Relaxed crystal structures

LaRh6Sb4 (P-6m2), relaxed in r2SCAN+rVV10:
{"group": "P-6m2", "cell": {"a": 7.548, "c": 4.069}, "sites": [["La", "1a", 0, 0, 0], ["Rh", "3j", 0.5348, 0.4652, 0], ["Rh", "3k", 0.2017, 0.7983, 0.5], ["Sb", "1c", "1/3", "2/3", 0], ["Sb", "3k", 0.8074, 0.1926, 0.5]]}

IrSb (P63/mmc), relaxed in optB86b-vdW:
{"group": "P6_3/mmc", "cell": {"a": 4.041, "c": 5.574}, "sites": [["Ir", "2a", 0, 0, 0], ["Sb", "2c", "1/3", "2/3", 0.25]]}
